Relaxed crystal structures

TaS3 (P21/m), relaxed in r2SCAN+rVV10:
{"group": "P2_1/m", "cell": {"a": 9.404, "b": 3.386, "c": 9.87, "beta": 107.44}, "sites": [["Ta", "2e", 0.0529, 0.25, 0.3294], ["Ta", "2e", 0.3699, 0.25, 0.8078], ["S", "2e", 0.1157, 0.25, 0.6028], ["S", "2e", 0.4307, 0.25, 0.0896], ["S", "2e", 0.5901, 0.25, 0.3678], ["S", "2e", 0.7387, 0.25, 0.6007], ["S", "2e", 0.7983, 0.25, 0.1297], ["S", "2e", 0.9188, 0.25, 0.8395]]}

TaNbSe6 (P21/m), relaxed in r2SCAN+rVV10:
{"group": "P2_1/m", "cell": {"a": 9.891, "b": 3.505, "c": 10.497, "beta": 106.33}, "sites": [["Nb", "2e", 0.0475, 0.25, 0.3287], ["Ta", "2e", 0.3751, 0.25, 0.8068], ["Se", "2e", 0.1204, 0.25, 0.6008], ["Se", "2e", 0.4253, 0.25, 0.0853], ["Se", "2e", 0.5798, 0.25, 0.3639], ["Se", "2e", 0.7425, 0.25, 0.618], ["Se", "2e", 0.7977, 0.25, 0.1317], ["Se", "2e", 0.9183, 0.25, 0.8452]]}

TaMoTe2 (P-6), relaxed in r2SCAN+rVV10:
{"group": "P-6", "cell": {"a": 9.143, "c": 4.597}, "sites": [["Ta", "3j", 0.2114, 0.15, 0], ["Mo", "3k", 0.815, 0.8701, 0.5], ["Te", "3j", 0.1193, 0.4039, 0], ["Te", "3k", 0.8803, 0.5935, 0.5]]}

TaSe2S (P21/m), relaxed in r2SCAN+rVV10:
{"group": "P2_1/m", "cell": {"a": 5.216, "b": 3.423, "c": 9.174, "beta": 98.04}, "sites": [["Ta", "2e", 0.2107, 0.25, 0.3432], ["Se", "2e", 0.0759, 0.25, 0.8251], ["Se", "2e", 0.586, 0.25, 0.8258], ["S", "2e", 0.739, 0.25, 0.4549]]}

TaNbSe6 (P21/m), relaxed in r2SCAN+rVV10:
{"group": "P2_1/m", "cell": {"a": 10.511, "b": 3.491, "c": 10.017, "beta": 108.16}, "sites": [["Ta", "2e", 0.9314, 0.25, 0.1724], ["Nb", "2e", 0.447, 0.25, 0.794], ["Se", "2e", 0.1304, 0.25, 0.0378], ["Se", "2e", 0.8927, 0.25, 0.6927], ["Se", "2e", 0.1712, 0.25, 0.6892], ["Se", "2e", 0.6393, 0.25, 0.055], ["Se", "2e", 0.6115, 0.25, 0.4121], ["Se", "2e", 0.3828, 0.25, 0.2534]]}

TaNbSe2S4 (P21/m), relaxed in r2SCAN+rVV10:
{"group": "P2_1/m", "cell": {"a": 10.152, "b": 3.409, "c": 9.563, "beta": 107.97}, "sites": [["Ta", "2e", 0.9343, 0.25, 0.1657], ["Nb", "2e", 0.449, 0.25, 0.8013], ["S", "2e", 0.1299, 0.25, 0.0355], ["Se", "2e", 0.8819, 0.25, 0.6858], ["Se", "2e", 0.166, 0.25, 0.6811], ["S", "2e", 0.6397, 0.25, 0.0561], ["S", "2e", 0.5938, 0.25, 0.4005], ["S", "2e", 0.391, 0.25, 0.2541]]}

TaNbSe6 (P21/m), relaxed in PBE:
{"group": "P2_1/m", "cell": {"a": 10.59, "b": 3.5, "c": 10.779, "beta": 108.3}, "sites": [["Ta", "2e", 0.9308, 0.25, 0.1608], ["Nb", "2e", 0.4469, 0.25, 0.8064], ["Se", "2e", 0.1305, 0.25, 0.0372], ["Se", "2e", 0.8934, 0.25, 0.7122], ["Se", "2e", 0.1725, 0.25, 0.7102], ["Se", "2e", 0.6389, 0.25, 0.0514], ["Se", "2e", 0.6132, 0.25, 0.3875], ["Se", "2e", 0.3837, 0.25, 0.2397]]}

TaNbSe4S2 (Pm), relaxed in r2SCAN+rVV10:
{"group": "Pm", "cell": {"a": 5.209, "b": 3.427, "c": 9.194, "beta": 98.1}, "sites": [["Ta", "1b", 0.711, 0.5, 0.339], ["Nb", "1a", 0.2873, 0, 0.6513], ["Se", "1a", 0.4241, 0, 0.1708], ["Se", "1a", 0.9131, 0, 0.1698], ["Se", "1b", 0.0869, 0.5, 0.823], ["Se", "1b", 0.5738, 0.5, 0.8221], ["S", "1a", 0.7602, 0, 0.5403], ["S", "1b", 0.2374, 0.5, 0.4478]]}
